Relaxed structures: Fm-3m NaF(100) on Fm-3m Ar(100)

5 cells of NaF(100) on 4 of Ar(100), with [031] along [011]; the film is strained by +1.8% and +1.8% in the plane and −0.4% along its normal. The learned potential PET-MAD placed the film on the substrate, for up to three pairs of terminations. DFT then relaxed up to 6 Å on each side of the interface, with the rest of the substrate held and the rest of the film rigid, and the same atoms of each slab alone.

The interface (28 Ar, 40 F and 40 Na atoms), relaxed in r2SCAN+rVV10:
108
Lattice="7.3206 0 0 0 7.3206 0 0 0 50.4" pbc="T T F"
Ar 3.604 3.652 7.271
Ar 7.265 3.652 7.271
Ar 3.604 7.312 7.271
Ar 7.265 7.312 7.271
Ar 1.801 1.823 10.01
Ar 5.461 1.823 10.01
Ar 1.801 5.484 10.01
Ar 5.461 5.484 10.01
Ar 0 0 12.738
Ar 3.66 0 12.738
Ar 0 3.66 12.738
Ar 3.66 3.66 12.738
Ar 1.83 1.83 15.326
Ar 5.49 1.83 15.326
Ar 1.83 5.49 15.326
Ar 5.49 5.49 15.326
Ar 0 0 17.915
Ar 3.66 0 17.915
Ar 0 3.66 17.915
Ar 3.66 3.66 17.915
Ar 5.519 1.814 20.618
Ar 1.84 5.47 20.614
Ar 5.497 5.474 20.928
Ar 1.867 1.803 21.083
Ar 6.859 0.427 23.827
Ar 4.196 3.15 23.835
Ar 0.501 4.115 23.82
Ar 3.218 6.782 23.831
F 4.118 0.979 27.143
F 7.047 2.442 27.144
F 2.654 3.907 27.144
F 5.582 5.371 27.142
F 1.191 6.835 27.143
Na 6.315 0.246 27.16
Na 1.922 1.71 27.162
Na 4.851 3.175 27.16
Na 0.458 4.639 27.16
Na 3.386 6.103 27.16
F 6.314 0.246 29.433
Na 4.118 0.979 29.429
F 1.922 1.711 29.434
Na 7.046 2.443 29.429
F 4.85 3.175 29.433
Na 2.654 3.907 29.429
F 0.457 4.639 29.433
Na 5.582 5.371 29.428
F 3.386 6.103 29.433
Na 1.19 6.835 29.429
Na 6.313 0.246 31.711
F 4.117 0.979 31.711
Na 1.921 1.711 31.712
F 7.045 2.443 31.711
Na 4.849 3.175 31.711
F 2.653 3.907 31.711
Na 0.457 4.639 31.711
F 5.581 5.371 31.711
Na 3.385 6.103 31.711
F 1.189 6.835 31.711
F 6.313 0.247 33.988
Na 4.117 0.979 33.988
F 1.921 1.711 33.988
Na 7.045 2.443 33.988
F 4.849 3.175 33.988
Na 2.653 3.907 33.988
F 0.457 4.639 33.988
Na 5.581 5.371 33.988
F 3.385 6.103 33.988
Na 1.189 6.835 33.988
Na 6.313 0.247 36.251
F 4.117 0.979 36.251
Na 1.921 1.711 36.251
F 7.045 2.443 36.251
Na 4.849 3.175 36.251
F 2.653 3.907 36.251
Na 0.457 4.639 36.251
F 5.581 5.371 36.251
Na 3.385 6.103 36.251
F 1.189 6.835 36.251
F 6.313 0.247 38.514
Na 4.117 0.979 38.514
F 1.921 1.711 38.514
Na 7.045 2.443 38.514
F 4.849 3.175 38.514
Na 2.653 3.907 38.514
F 0.457 4.639 38.514
Na 5.581 5.371 38.514
F 3.385 6.103 38.514
Na 1.189 6.835 38.514
Na 6.32 0.251 40.794
F 4.123 0.983 40.79
Na 1.927 1.715 40.794
F 7.051 2.447 40.79
Na 4.856 3.179 40.794
F 2.659 3.911 40.79
Na 0.463 4.643 40.794
F 5.587 5.375 40.79
Na 3.392 6.107 40.794
F 1.195 6.839 40.79
F 6.314 0.247 43.089
Na 4.118 0.978 43.056
F 1.922 1.711 43.089
Na 7.046 2.442 43.056
F 4.85 3.175 43.089
Na 2.654 3.906 43.056
F 0.458 4.639 43.089
Na 5.582 5.37 43.056
F 3.386 6.103 43.089
Na 1.189 6.834 43.056

The strained slab of Fm-3m NaF(100) alone (40 F and 40 Na atoms), relaxed in r2SCAN+rVV10:
80
Lattice="7.3206 0 0 0 7.3206 0 0 0 30.24" pbc="T T F"
Na 6.314 0.248 7.175
F 4.117 0.98 7.16
Na 1.921 1.71 7.176
F 7.045 2.443 7.158
Na 4.846 3.177 7.175
F 2.652 3.908 7.158
Na 0.456 4.639 7.175
F 5.58 5.372 7.158
Na 3.385 6.105 7.174
F 1.189 6.835 7.159
F 6.314 0.245 9.446
Na 4.117 0.977 9.443
F 1.919 1.71 9.444
Na 7.042 2.442 9.44
F 4.848 3.174 9.444
Na 2.649 3.905 9.44
F 0.455 4.639 9.444
Na 5.58 5.371 9.441
F 3.385 6.103 9.445
Na 1.191 6.834 9.443
Na 6.313 0.244 11.721
F 4.116 0.977 11.72
Na 1.92 1.711 11.72
F 7.044 2.444 11.72
Na 4.85 3.173 11.721
F 2.652 3.906 11.72
Na 0.455 4.639 11.721
F 5.581 5.371 11.721
Na 3.384 6.099 11.722
F 1.188 6.834 11.721
F 6.311 0.246 13.997
Na 4.115 0.978 13.997
F 1.919 1.71 13.997
Na 7.043 2.442 13.997
F 4.847 3.175 13.997
Na 2.651 3.907 13.997
F 0.455 4.639 13.997
Na 5.579 5.371 13.997
F 3.383 6.103 13.997
Na 1.187 6.835 13.997
Na 6.311 0.246 16.26
F 4.115 0.978 16.26
Na 1.919 1.71 16.26
F 7.043 2.442 16.26
Na 4.847 3.175 16.26
F 2.651 3.907 16.26
Na 0.455 4.639 16.26
F 5.579 5.371 16.26
Na 3.383 6.103 16.26
F 1.187 6.835 16.26
F 6.311 0.246 18.523
Na 4.115 0.978 18.523
F 1.919 1.71 18.523
Na 7.043 2.442 18.523
F 4.847 3.175 18.523
Na 2.651 3.907 18.523
F 0.455 4.639 18.523
Na 5.579 5.371 18.523
F 3.383 6.103 18.523
Na 1.187 6.835 18.523
Na 6.317 0.25 20.803
F 4.121 0.983 20.799
Na 1.925 1.714 20.803
F 7.049 2.447 20.799
Na 4.853 3.178 20.803
F 2.657 3.911 20.799
Na 0.461 4.643 20.803
F 5.585 5.375 20.799
Na 3.389 6.107 20.803
F 1.192 6.839 20.799
F 6.312 0.247 23.098
Na 4.115 0.977 23.065
F 1.919 1.711 23.098
Na 7.044 2.442 23.065
F 4.848 3.175 23.098
Na 2.651 3.906 23.065
F 0.455 4.639 23.098
Na 5.58 5.37 23.065
F 3.384 6.103 23.098
Na 1.187 6.834 23.065
